Relaxed point defects in AlSi29NC29 (P31m)

Each is one defect in a periodic cell, named by the atoms that it adds and removes. Nearby atoms may have rearranged, and its site needn't be the most stable one. Unless it was free, the lattice is the bulk crystal's, which may come from another functional.

One interstitial N atom (Al3C87N4Si87, charge +3), loosely relaxed in r2SCAN:
181
Lattice="7.9965 4.6168 0 0 9.2335 0 0 0 25.2319" pbc="T T T"
Al 2.634 4.657 0.005
C 5.331 3.077 1.897
C 5.327 6.155 1.883
C 2.664 7.703 1.874
C 7.987 7.701 1.896
C 2.664 10.77 1.875
C 7.992 10.777 1.886
N 2.658 4.621 1.991
N 7.991 4.614 1.989
N 5.321 9.232 1.977
Si 4.438 7.696 2.548
Si 1.772 3.081 2.553
Si 4.443 4.623 2.554
Si 1.772 6.168 2.553
Si 7.101 6.16 2.553
Si 1.777 9.236 2.552
Si 7.104 9.245 2.555
Si 4.442 10.775 2.552
Si 7.107 12.311 2.563
C 1.781 3.089 4.415
C 4.437 4.623 4.417
C 1.781 6.16 4.416
C 7.111 6.157 4.417
C 4.446 7.706 4.413
C 1.773 9.241 4.415
C 7.102 9.242 4.418
C 4.445 10.774 4.415
C 7.113 12.323 4.422
Si 0.001 0.004 5.074
Si 2.666 1.541 5.063
Si -0.001 3.08 5.062
Si 5.33 3.08 5.063
Si 2.666 4.62 5.072
Si 0.001 6.158 5.065
Si 5.33 6.158 5.062
Si 2.667 7.698 5.063
Si 5.33 9.235 5.071
C 0.002 3.072 6.938
C 2.667 4.611 6.943
C 0.001 6.15 6.939
C 5.332 6.15 6.937
C 2.667 7.689 6.938
C 0.002 9.229 6.944
C 5.332 9.228 6.943
C 2.666 10.767 6.938
C 5.333 12.306 6.938
Si 1.78 3.075 7.578
Si 4.447 4.614 7.577
Si 1.78 6.154 7.578
Si 7.111 6.154 7.578
Si 4.446 7.692 7.577
Si 1.781 9.231 7.578
Si 7.112 9.23 7.578
Si 4.445 10.77 7.577
Si 7.111 12.308 7.579
C 1.786 3.075 9.461
C 4.452 4.615 9.46
C 1.786 6.154 9.46
C 7.117 6.154 9.46
C 4.451 7.693 9.46
C 1.787 9.232 9.461
C 7.118 9.231 9.46
C 4.451 10.771 9.46
C 7.117 12.309 9.461
Si 0.009 3.071 10.089
Si 2.674 4.609 10.088
Si 0.009 6.149 10.088
Si 5.339 6.148 10.088
Si 2.674 7.687 10.089
Si 0.009 9.227 10.088
Si 5.34 9.226 10.087
Si 2.674 10.765 10.089
Si 5.339 12.304 10.088
C 0.01 3.062 11.978
C 2.676 4.6 11.978
C 0.01 6.139 11.977
C 5.341 6.139 11.977
C 2.676 7.678 11.978
C 0.01 9.217 11.978
C 5.342 9.217 11.977
C 2.675 10.756 11.979
C 5.341 12.295 11.977
Si 1.789 3.065 12.598
Si 4.455 4.604 12.597
Si 1.788 6.142 12.598
Si 7.119 6.143 12.597
Si 4.455 7.681 12.596
Si 1.789 9.22 12.597
Si 7.121 9.221 12.597
Si 4.455 10.759 12.596
Si 7.12 12.297 12.597
C 1.794 3.064 14.498
C 4.458 4.605 14.494
C 1.792 6.14 14.495
C 7.123 6.145 14.494
C 4.46 7.681 14.491
C 1.793 9.219 14.497
C 7.127 9.221 14.495
C 4.46 10.759 14.496
C 7.124 12.298 14.492
Si 0.015 3.06 15.109
Si 2.682 4.599 15.109
Si 0.015 6.139 15.112
Si 5.346 6.138 15.11
Si 2.683 7.672 15.103
Si 0.01 9.217 15.101
Si 5.349 9.212 15.101
Si 2.681 10.754 15.103
Si 5.348 12.298 15.103
C 0.014 3.05 17.017
C 2.68 4.589 17.015
C 0.013 6.132 17.018
C 5.345 6.129 17.015
C 2.683 7.655 17.006
C 0.001 9.207 17.003
C 5.354 9.199 17.004
C 2.682 10.739 17.022
C 5.35 12.295 17.007
Si 1.788 3.063 17.608
Si 4.456 4.598 17.63
Si 1.789 6.125 17.63
Si 7.12 6.133 17.628
Si 4.46 7.668 17.623
Si 1.774 9.182 17.575
Si 7.129 9.212 17.627
Si 4.489 10.748 17.576
Si 7.122 12.291 17.635
C 4.454 4.603 19.542
C 1.787 6.117 19.539
C 7.122 6.139 19.54
C 4.459 7.677 19.535
C 1.767 9.163 19.488
C 7.138 9.214 19.536
C 4.511 10.747 19.493
C 1.805 3.036 19.554
C 7.119 12.3 19.551
Si 2.714 10.685 19.818
Si 0.007 3.05 20.142
Si 2.681 7.64 20.13
Si 5.371 9.194 20.138
Si 2.688 4.593 20.158
Si 0.01 6.141 20.163
Si 5.343 6.137 20.155
Si -0.001 9.222 20.157
Si 5.34 12.308 20.151
N 2.932 10.314 21.63
C 2.657 7.647 22.031
C 7.973 7.73 22.045
C 0.013 0.008 22.083
C 5.313 3.072 22.059
C 2.644 4.646 22.077
C 5.333 6.146 22.053
C 5.376 9.223 22.056
C 7.988 10.788 22.055
C 2.435 1.946 22.387
Si 6.207 4.613 22.721
Si 0.852 4.65 22.736
Si 3.567 6.166 22.725
Si 0.891 7.679 22.729
Si 6.207 7.671 22.729
Si 3.673 8.996 22.724
Si 6.229 10.786 22.731
Si 0.599 1.582 22.852
Si 3.667 3.338 22.865
C 3.462 9.247 24.538
C 0.885 1.611 24.646
C 0.799 4.621 24.6
C 6.133 4.611 24.594
C 3.587 6.228 24.588
C 0.922 7.621 24.594
C 6.245 7.622 24.592
C 6.248 10.833 24.597
C 3.593 3.047 24.656
Si 2.659 1.539 25.2
Si 5.324 6.149 25.197
Si 2.648 7.694 25.185
Si 7.968 7.731 25.224
Al 5.328 9.24 25.198
Si 7.987 10.775 25.195
Si 5.358 12.304 25.223
Al 7.979 13.813 25.228

N in place of one Si atom (Al3C87N4Si86, charge -3), loosely relaxed in r2SCAN:
180
Lattice="7.9965 4.6168 0 0 9.2335 0 0 0 25.2319" pbc="T T T"
Al 0.185 9.227 0.205
N 2.07 9.233 1.575
C 2.711 7.936 1.778
C 2.715 10.504 1.773
C 5.221 3.033 1.898
C 5.217 6.193 1.897
C 7.975 7.647 1.893
C 7.966 10.803 1.894
N 2.626 4.616 1.987
N 7.555 4.612 1.997
N 5.377 9.229 1.991
Si 1.766 2.964 2.531
Si 4.389 4.614 2.523
Si 7.011 6.113 2.54
Si 1.754 6.274 2.53
Si 4.402 7.746 2.518
Si 7.137 9.224 2.531
Si 4.399 10.72 2.522
Si 7.011 12.35 2.543
C 1.761 3.074 4.433
C 4.411 4.621 4.425
C 1.76 6.168 4.432
C 7.072 6.163 4.439
C 4.425 7.712 4.427
C 7.096 9.234 4.429
C 4.428 10.76 4.428
C 7.072 12.309 4.44
C 1.758 9.237 4.596
Si 5.305 3.069 5.038
Si 2.63 4.617 5.036
Si 5.305 6.164 5.039
Si 2.627 7.742 5.036
Si 7.979 7.682 5.038
Si 0.018 9.233 5.008
Si 5.312 9.231 5.049
Si 2.628 10.725 5.034
Si 7.978 10.78 5.038
C 2.663 1.553 6.97
C 5.307 3.073 6.952
C 2.646 4.611 6.951
C 7.953 4.609 6.961
C 5.309 6.15 6.952
C 2.663 7.667 6.972
C 7.981 7.686 6.954
C 5.317 9.228 6.959
C 7.981 10.767 6.953
Si 1.759 9.231 7.514
Si 1.768 3.073 7.565
Si 4.424 4.615 7.56
Si 7.09 6.144 7.559
Si 1.768 6.155 7.565
Si 4.424 7.687 7.568
Si 7.096 9.231 7.563
Si 4.424 10.775 7.569
Si 7.088 12.316 7.56
C 1.768 3.084 9.476
C 4.434 4.62 9.472
C 1.767 6.156 9.476
C 7.098 6.162 9.473
C 4.439 7.699 9.477
C 1.769 9.237 9.458
C 7.102 9.236 9.473
C 4.439 10.774 9.478
C 7.098 12.311 9.474
Si 2.656 1.534 10.08
Si 5.324 3.076 10.089
Si 2.656 4.616 10.09
Si 7.991 4.616 10.077
Si 5.324 6.156 10.088
Si 2.655 7.698 10.079
Si 7.988 7.694 10.089
Si 5.325 9.233 10.09
Si 7.988 10.771 10.088
C 2.661 4.61 11.992
C 5.326 6.148 11.99
C 2.66 7.688 11.987
C 7.991 7.688 11.991
C 5.328 9.227 11.992
C 2.661 10.765 11.988
C 7.991 10.765 11.991
C 5.326 12.306 11.991
C 7.992 13.843 11.986
Si 1.775 3.074 12.615
Si 4.44 4.614 12.616
Si 1.774 6.154 12.614
Si 7.106 6.151 12.613
Si 4.439 7.691 12.613
Si 1.774 9.23 12.613
Si 7.106 9.231 12.617
Si 4.44 10.77 12.614
Si 7.106 12.309 12.614
C 1.782 3.08 14.508
C 4.448 4.62 14.509
C 1.782 6.159 14.508
C 7.113 6.158 14.507
C 4.447 7.697 14.507
C 1.782 9.237 14.508
C 7.113 9.236 14.509
C 4.447 10.776 14.509
C 7.113 12.315 14.508
Si 0.004 3.076 15.144
Si 2.671 4.616 15.143
Si 0.005 6.156 15.143
Si 5.336 6.155 15.145
Si 2.671 7.694 15.145
Si 0.005 9.233 15.144
Si 5.335 9.232 15.144
Si 2.67 10.771 15.146
Si 5.336 12.311 15.145
C 0.008 3.071 17.027
C 2.673 4.611 17.027
C 5.339 6.149 17.03
C 0.007 6.151 17.027
C 2.674 7.688 17.029
C 0.008 9.227 17.027
C 5.34 9.228 17.028
C 2.674 10.766 17.03
C 5.339 12.306 17.029
Si 1.786 3.077 17.674
Si 4.451 4.614 17.677
Si 1.786 6.152 17.673
Si 7.119 6.152 17.677
Si 4.454 7.692 17.676
Si 1.785 9.231 17.676
Si 7.12 9.231 17.673
Si 4.454 10.77 17.677
Si 7.119 12.31 17.677
C 1.793 3.083 19.548
C 1.792 6.157 19.547
C 7.129 9.237 19.546
C 4.456 4.62 19.554
C 7.126 6.157 19.553
C 4.462 7.699 19.552
C 1.791 9.237 19.55
C 4.462 10.776 19.552
C 7.126 12.317 19.553
Si 0.016 3.077 20.202
Si 2.677 4.617 20.208
Si 0.016 6.156 20.202
Si 5.349 6.153 20.205
Si 2.68 7.692 20.194
Si 0.016 9.233 20.217
Si 5.357 9.233 20.201
Si 2.68 10.775 20.194
Si 5.35 12.314 20.205
C 2.685 7.687 22.045
C 2.684 10.773 22.045
C 0.02 3.071 22.061
C 2.675 4.614 22.075
C 5.353 6.147 22.062
C 0.019 6.156 22.062
C 0.021 9.23 22.083
C 5.367 9.23 22.061
C 5.355 12.313 22.062
Si 0.911 1.534 22.743
Si 3.579 3.069 22.721
Si 0.888 4.611 22.737
Si 3.578 6.152 22.723
Si 0.912 7.687 22.744
Si 6.244 7.673 22.732
Si 3.58 9.226 22.682
Si 6.243 10.78 22.732
Si 6.242 4.611 22.771
C 3.54 9.223 24.496
C 0.963 1.6 24.586
C 3.616 3.017 24.569
C 0.809 4.608 24.602
C 6.218 4.608 24.625
C 3.611 6.192 24.57
C 0.965 7.611 24.59
C 6.277 7.608 24.595
C 6.273 10.835 24.594
Si 2.718 7.711 25.128
Si 2.721 10.738 25.126
Si 0.019 3.05 25.185
Si 5.347 3.089 25.188
Al 2.669 4.609 25.19
Si 5.349 6.13 25.189
Si 0.018 6.168 25.185
Al 5.355 9.226 25.178

N in place of one Si atom (Al3C87N4Si86, charge -2, atomic moments summing to 0.6 μB), loosely relaxed in r2SCAN:
180
Lattice="7.9965 4.6168 0 0 9.2335 0 0 0 25.2319" pbc="T T T"
Al 0.058 9.227 0.117
N 2.1 9.232 1.725
C 2.734 7.921 1.828
C 2.742 10.529 1.82
C 5.237 3.037 1.896
C 5.236 6.191 1.894
C 7.981 7.65 1.885
C 7.97 10.802 1.886
N 2.634 4.616 1.979
N 7.583 4.612 1.955
N 5.389 9.229 1.992
Si 1.758 2.968 2.521
Si 4.404 4.614 2.525
Si 7.032 6.107 2.533
Si 1.742 6.273 2.523
Si 4.447 7.743 2.544
Si 7.148 9.226 2.533
Si 4.448 10.723 2.547
Si 7.033 12.358 2.536
C 1.787 3.065 4.41
C 4.43 4.62 4.419
C 1.784 6.174 4.411
C 7.092 6.156 4.427
C 4.448 7.71 4.432
C 7.116 9.234 4.423
C 4.451 10.761 4.433
C 7.091 12.314 4.427
C 1.776 9.236 4.57
Si 0 3.059 5.034
Si 2.654 4.616 5.03
Si 5.326 6.16 5.046
Si 2.645 7.746 5.042
Si 0.038 9.231 5.017
Si 2.647 10.719 5.041
Si 7.994 10.786 5.035
Si 5.326 12.305 5.046
Si 5.334 9.231 5.061
C 0.001 3.068 6.942
C 5.323 3.073 6.949
C 2.657 4.61 6.938
C 5.325 6.149 6.948
C 0 6.151 6.943
C 2.676 1.55 6.963
C 7.971 4.609 6.956
C 2.676 7.668 6.965
C 5.332 9.226 6.957
Si 1.773 9.23 7.528
Si 1.781 3.072 7.566
Si 4.437 4.615 7.562
Si 7.105 6.144 7.563
Si 1.781 6.155 7.567
Si 4.438 7.686 7.573
Si 7.113 9.23 7.563
Si 4.438 10.774 7.573
Si 7.104 12.316 7.564
C 1.777 3.083 9.471
C 4.442 4.619 9.467
C 1.777 6.155 9.471
C 7.108 6.161 9.47
C 4.448 7.698 9.474
C 1.778 9.236 9.458
C 7.112 9.236 9.467
C 4.448 10.774 9.475
C 7.108 12.31 9.47
Si 0.001 3.077 10.09
Si 2.664 4.615 10.092
Si 0 6.154 10.091
Si 5.332 6.155 10.091
Si 2.664 7.696 10.083
Si 0.003 9.232 10.082
Si 5.334 9.232 10.092
Si 2.664 10.768 10.083
Si 5.332 12.31 10.091
C 2.665 4.609 11.991
C 5.33 6.148 11.989
C 2.664 7.688 11.987
C 7.996 7.688 11.989
C -0.001 9.226 11.986
C 5.332 9.226 11.99
C 2.664 10.765 11.987
C 7.995 10.765 11.99
C 5.33 12.305 11.99
Si 1.778 3.073 12.615
Si 4.443 4.614 12.616
Si 1.778 6.153 12.615
Si 7.109 6.152 12.615
Si 4.443 7.691 12.615
Si 1.778 9.23 12.614
Si 7.109 9.23 12.618
Si 4.443 10.769 12.615
Si 7.109 12.309 12.615
C 1.781 3.08 14.509
C 4.446 4.62 14.509
C 1.781 6.159 14.509
C 7.111 6.158 14.509
C 4.446 7.697 14.509
C 1.78 9.236 14.509
C 7.112 9.236 14.511
C 4.446 10.776 14.509
C 7.111 12.315 14.509
Si 0.003 3.076 15.144
Si 2.669 4.616 15.142
Si 0.003 6.156 15.144
Si 5.334 6.155 15.144
Si 2.668 7.694 15.144
Si 0.002 9.233 15.143
Si 5.333 9.233 15.143
Si 2.668 10.772 15.144
Si 5.334 12.311 15.144
C 0.002 3.072 17.031
C 2.667 4.611 17.029
C 5.333 6.15 17.032
C 0.001 6.15 17.031
C 2.667 7.689 17.032
C 0.001 9.228 17.03
C 5.333 9.228 17.03
C 2.667 10.766 17.032
C 5.333 12.305 17.032
Si 1.78 3.077 17.672
Si 4.444 4.615 17.673
Si 1.78 6.152 17.672
Si 7.112 6.153 17.674
Si 4.446 7.693 17.673
Si 1.778 9.231 17.673
Si 7.112 9.231 17.673
Si 4.446 10.77 17.673
Si 7.112 12.311 17.674
C 1.782 3.084 19.553
C 4.445 4.62 19.556
C 1.782 6.157 19.553
C 7.114 6.157 19.556
C 4.45 7.7 19.555
C 1.779 9.237 19.554
C 7.116 9.237 19.553
C 4.45 10.775 19.555
C 7.115 12.317 19.557
Si 2.668 1.54 20.191
Si 0.005 3.077 20.197
Si 2.667 4.617 20.204
Si 0.005 6.157 20.198
Si 5.336 6.155 20.197
Si 2.668 7.693 20.191
Si 0.004 9.234 20.211
Si 5.341 9.233 20.2
Si 5.336 12.312 20.197
C 0.005 3.072 22.064
C 2.663 4.614 22.083
C 0.004 6.156 22.065
C 5.335 6.151 22.061
C 2.668 7.689 22.052
C 0.002 9.231 22.087
C 5.347 9.23 22.073
C 2.667 10.771 22.052
C 5.336 12.31 22.061
Si 0.894 1.535 22.737
Si 3.563 3.065 22.717
Si 0.874 4.611 22.731
Si 6.215 4.611 22.748
Si 3.562 6.156 22.718
Si 0.894 7.687 22.737
Si 6.229 7.674 22.726
Si 3.558 9.227 22.688
Si 6.228 10.781 22.726
C 3.509 9.223 24.525
C 0.936 1.589 24.596
C 3.596 3.01 24.58
C 0.798 4.609 24.599
C 6.163 4.609 24.602
C 3.593 6.201 24.58
C 0.938 7.623 24.598
C 6.262 7.609 24.593
C 6.258 10.836 24.593
Si 2.69 7.703 25.122
Si 2.693 10.748 25.121
Si 0.003 3.056 25.179
Si 5.329 3.082 25.185
Al 2.655 4.61 25.183
Si 5.331 6.139 25.186
Si 0.002 6.163 25.179
Al 5.345 9.226 25.171

Al in place of one N atom (Al4C87N2Si87, charge +2), loosely relaxed in r2SCAN:
180
Lattice="7.9965 4.6168 0 0 9.2335 0 0 0 25.2319" pbc="T T T"
Al 0.122 0.288 1.115
C 2.704 1.568 1.896
C 5.328 3.099 1.88
C 0 3.158 1.899
C 0.022 6.151 1.88
C 5.24 6.2 1.891
C 2.739 7.636 1.889
N 2.666 4.612 1.995
N 5.336 9.25 2
Si 1.775 3.091 2.565
Si 4.434 4.645 2.558
Si 1.802 6.156 2.557
Si 6.972 6.285 2.563
Si 4.441 7.699 2.564
Si 1.938 9.158 2.571
Si 7.106 9.258 2.571
Si 4.458 10.777 2.573
Si 7.062 12.198 2.59
C 1.781 3.091 4.432
C 4.441 4.636 4.43
C 1.79 6.163 4.43
C 7.098 6.181 4.435
C 4.453 7.721 4.435
C 1.795 9.237 4.433
C 7.106 9.259 4.436
C 4.457 10.786 4.436
C 7.119 12.331 4.424
Si 0.01 0.027 5.056
Si 2.672 1.55 5.078
Si 0 3.093 5.079
Si 5.326 3.099 5.081
Si 2.668 4.623 5.086
Si 0.018 6.163 5.084
Si 5.328 6.173 5.088
Si 2.677 7.699 5.089
Si 5.336 9.246 5.098
C 0.003 0.008 6.938
C 2.669 1.544 6.954
C 0.003 3.085 6.955
C 5.334 3.086 6.954
C 2.667 4.619 6.959
C 0.005 6.163 6.956
C 5.329 6.16 6.96
C 2.669 7.695 6.96
C 5.333 9.239 6.967
Si 1.78 3.085 7.6
Si 4.444 4.626 7.603
Si 1.783 6.162 7.603
Si 7.111 6.164 7.593
Si 4.445 7.701 7.605
Si 1.779 9.241 7.593
Si 7.113 9.242 7.601
Si 4.446 10.782 7.6
Si 7.114 12.324 7.593
C 1.781 3.087 9.481
C 4.447 4.627 9.482
C 1.781 6.166 9.482
C 7.113 6.166 9.475
C 4.447 7.706 9.483
C 1.781 9.244 9.474
C 7.113 9.245 9.48
C 4.447 10.784 9.48
C 7.113 12.323 9.474
Si 0.003 0.007 10.113
Si 2.668 1.544 10.114
Si 0.002 3.083 10.115
Si 5.335 3.084 10.114
Si 2.668 4.622 10.116
Si 0.003 6.163 10.115
Si 5.335 6.162 10.115
Si 2.668 7.702 10.115
Si 5.334 9.24 10.118
C -0.001 3.074 12
C 2.665 4.613 12.002
C -0.001 6.153 12
C 5.331 6.152 12.001
C 2.664 7.691 12.001
C 5.33 9.231 12.003
C 2.665 10.769 12
C 5.331 12.309 12
C 7.996 13.847 11.999
Si 1.777 3.077 12.63
Si 4.443 4.617 12.63
Si 1.777 6.156 12.63
Si 7.109 6.155 12.629
Si 4.442 7.694 12.629
Si 1.777 9.234 12.629
Si 7.109 9.234 12.629
Si 4.442 10.774 12.629
Si 7.108 12.312 12.63
C 1.778 3.079 14.523
C 4.444 4.619 14.523
C 1.778 6.158 14.523
C 7.109 6.158 14.522
C 4.444 7.697 14.522
C 1.778 9.236 14.522
C 7.109 9.235 14.521
C 4.443 10.775 14.521
C 7.109 12.313 14.523
Si -0.001 3.075 15.145
Si 2.665 4.614 15.143
Si 5.331 6.154 15.144
Si 2.665 7.693 15.144
Si -0.001 9.231 15.143
Si 5.331 9.232 15.143
Si 2.665 10.77 15.145
Si 7.996 10.77 15.145
Si 5.33 12.309 15.145
C 2.661 4.604 17.039
C 5.328 6.144 17.043
C 2.661 7.684 17.043
C 7.993 7.681 17.044
C 5.327 9.223 17.038
C 2.66 10.76 17.045
C 7.992 10.761 17.045
C 5.327 12.3 17.045
C 7.992 13.838 17.044
Si 1.775 3.071 17.66
Si 4.437 4.609 17.658
Si 1.776 6.145 17.657
Si 7.107 6.145 17.66
Si 4.442 7.69 17.653
Si 1.772 9.225 17.66
Si 7.102 9.223 17.656
Si 4.439 10.761 17.657
Si 7.106 12.304 17.66
C 1.776 3.073 19.565
C 4.437 4.612 19.561
C 1.778 6.147 19.56
C 7.108 6.144 19.574
C 4.446 7.696 19.55
C 1.77 9.226 19.574
C 7.101 9.223 19.559
C 4.439 10.761 19.561
C 7.106 12.305 19.573
Si 2.662 4.607 20.185
Si 5.319 6.154 20.154
Si 2.675 7.68 20.152
Si 7.994 7.687 20.164
Si 5.328 9.223 20.187
Si 2.664 10.765 20.165
Si 7.994 10.75 20.155
Si 5.318 12.297 20.158
Si 7.991 13.836 20.17
C 5.31 6.166 22.045
C 2.693 7.676 22.041
C 7.988 10.73 22.045
C 2.66 4.601 22.092
C 7.985 7.689 22.069
C 5.327 9.223 22.096
C 2.671 10.758 22.07
C 5.306 12.283 22.051
C 7.988 13.826 22.138
Si 6.062 4.61 22.638
Si 0.972 7.541 22.633
Si 0.932 1.61 22.654
Si 3.547 3.053 22.718
Si 0.878 4.593 22.717
Si 3.552 6.142 22.713
Si 6.212 7.677 22.724
Si 3.548 9.214 22.722
Si 6.219 10.762 22.716
Al 7.963 13.76 24.102
C 3.583 2.99 24.594
C 0.808 4.592 24.591
C 6.122 4.614 24.609
C 3.586 6.197 24.582
C 0.95 7.586 24.59
C 6.251 7.613 24.602
C 3.472 9.215 24.601
C 6.259 10.831 24.594
C 0.888 1.536 24.704
Al 2.662 4.603 25.184
Si 5.309 6.171 25.201
Si 2.693 7.676 25.194
Si 7.964 7.715 25.209
Al 5.33 9.229 25.185
Si 2.698 10.75 25.203
Si 7.99 10.744 25.18
Si 5.321 12.287 25.181

Al in place of one N atom (Al4C87N2Si87, charge +1, atomic moments summing to 0.5 μB), loosely relaxed in r2SCAN:
180
Lattice="7.9965 4.6168 0 0 9.2335 0 0 0 25.2319" pbc="T T T"
Al 0.085 0.194 1.214
C 2.732 1.579 1.904
C 5.305 3.08 1.885
C -0.001 3.171 1.905
C 0.017 6.129 1.885
C 5.251 6.203 1.895
C 2.738 7.651 1.893
N 2.669 4.622 1.994
N 5.339 9.253 2.001
Si 4.445 4.64 2.546
Si 1.792 6.168 2.546
Si 7.082 12.25 2.525
Si 1.781 3.093 2.553
Si 7.006 6.293 2.556
Si 4.443 7.703 2.556
Si 1.929 9.205 2.555
Si 7.118 9.264 2.56
Si 4.459 10.795 2.562
C 1.785 3.098 4.429
C 4.445 4.639 4.425
C 1.791 6.17 4.425
C 7.103 6.19 4.44
C 4.454 7.724 4.433
C 1.801 9.248 4.436
C 7.109 9.264 4.433
C 4.461 10.791 4.433
C 7.121 12.337 4.41
Si 0.011 0.026 5.037
Si 2.677 1.554 5.068
Si 0.002 3.099 5.07
Si 5.341 3.1 5.063
Si 2.671 4.63 5.073
Si 0.012 6.177 5.065
Si 5.333 6.176 5.075
Si 2.677 7.708 5.075
Si 5.339 9.252 5.082
C 0.005 0.011 6.936
C 5.337 3.089 6.949
C 2.672 1.549 6.952
C 0.005 3.09 6.954
C 2.669 4.624 6.956
C 0.005 6.167 6.95
C 5.332 6.165 6.957
C 2.672 7.701 6.957
C 5.335 9.242 6.96
Si 1.782 3.089 7.589
Si 4.448 4.629 7.589
Si 1.783 6.167 7.589
Si 7.114 6.167 7.582
Si 4.447 7.706 7.594
Si 1.781 9.246 7.582
Si 7.114 9.247 7.59
Si 4.449 10.786 7.589
Si 7.116 12.328 7.581
C 1.783 3.091 9.477
C 4.448 4.629 9.477
C 1.782 6.168 9.477
C 7.114 6.168 9.473
C 4.448 7.708 9.48
C 1.782 9.247 9.473
C 7.114 9.248 9.477
C 4.449 10.787 9.477
C 7.114 12.326 9.472
Si 0.004 0.009 10.106
Si 2.669 1.547 10.106
Si 0.004 3.086 10.106
Si 5.336 3.087 10.107
Si 2.669 4.625 10.108
Si 0.004 6.166 10.107
Si 5.336 6.164 10.107
Si 2.669 7.703 10.107
Si 5.335 9.243 10.108
C -0.001 3.075 11.998
C 2.665 4.614 11.999
C 0 6.154 11.998
C 5.331 6.153 11.998
C 2.665 7.692 11.998
C 0 9.231 11.998
C 5.331 9.231 11.999
C 2.665 10.769 11.997
C 5.331 12.309 11.998
Si 1.777 3.078 12.625
Si 4.444 4.617 12.626
Si 1.777 6.156 12.626
Si 7.109 6.156 12.626
Si 4.443 7.695 12.626
Si 1.777 9.234 12.626
Si 7.109 9.234 12.626
Si 4.443 10.774 12.626
Si 7.109 12.312 12.626
C 1.777 3.078 14.52
C 4.444 4.618 14.521
C 1.777 6.157 14.521
C 7.109 6.156 14.521
C 4.443 7.695 14.521
C 1.777 9.235 14.521
C 7.109 9.234 14.521
C 4.442 10.774 14.52
C 7.109 12.312 14.521
Si 2.664 4.613 15.144
Si 5.331 6.152 15.146
Si 2.664 7.692 15.146
Si 7.996 7.69 15.146
Si 5.33 9.231 15.142
Si 2.664 10.769 15.146
Si 7.995 10.769 15.146
Si 5.33 12.308 15.146
Si 7.995 13.847 15.146
C 2.66 4.602 17.039
C 5.328 6.142 17.044
C 2.66 7.682 17.044
C 7.991 7.679 17.045
C 5.326 9.221 17.036
C 2.659 10.758 17.045
C 7.991 10.758 17.046
C 5.326 12.297 17.046
C 7.991 13.836 17.045
Si 1.774 3.069 17.666
Si 4.436 4.606 17.663
Si 1.775 6.143 17.663
Si 7.106 6.142 17.668
Si 4.442 7.688 17.659
Si 1.77 9.223 17.668
Si 7.101 9.22 17.662
Si 4.438 10.758 17.663
Si 7.105 12.302 17.668
C 1.774 3.07 19.566
C 4.436 4.609 19.561
C 1.776 6.144 19.56
C 7.107 6.14 19.577
C 4.444 7.692 19.552
C 1.768 9.223 19.577
C 7.1 9.219 19.56
C 4.437 10.757 19.562
C 7.104 12.302 19.576
Si 2.661 4.604 20.193
Si 5.318 6.15 20.165
Si 2.672 7.677 20.164
Si 7.993 7.683 20.177
Si 5.326 9.22 20.195
Si 7.992 10.747 20.166
Si 2.661 10.761 20.177
Si 5.316 12.293 20.168
Si 7.989 13.832 20.192
C 5.309 6.161 22.047
C 2.69 7.673 22.044
C 7.986 10.726 22.046
C 2.659 4.598 22.092
C 7.985 7.683 22.071
C 5.325 9.218 22.096
C 2.665 10.754 22.071
C 5.304 12.279 22.05
C 7.985 13.821 22.153
Si 0.928 1.603 22.684
Si 3.544 3.049 22.727
Si 0.875 4.589 22.726
Si 6.061 4.604 22.657
Si 3.551 6.14 22.724
Si 0.967 7.538 22.652
Si 6.212 7.673 22.734
Si 3.544 9.212 22.733
Si 6.216 10.759 22.725
Al 7.959 13.756 24.152
C 3.575 2.984 24.592
C 0.806 4.582 24.591
C 6.102 4.605 24.594
C 3.585 6.197 24.588
C 0.952 7.566 24.577
C 6.251 7.609 24.605
C 3.469 9.213 24.605
C 6.257 10.828 24.598
C 0.886 1.53 24.705
Al 2.66 4.6 25.193
Si 5.311 6.165 25.209
Si 2.688 7.674 25.204
Si 7.966 7.703 25.224
Al 5.329 9.226 25.198
Si 2.69 10.747 25.221
Si 7.991 10.734 25.194
Si 5.31 12.283 25.195
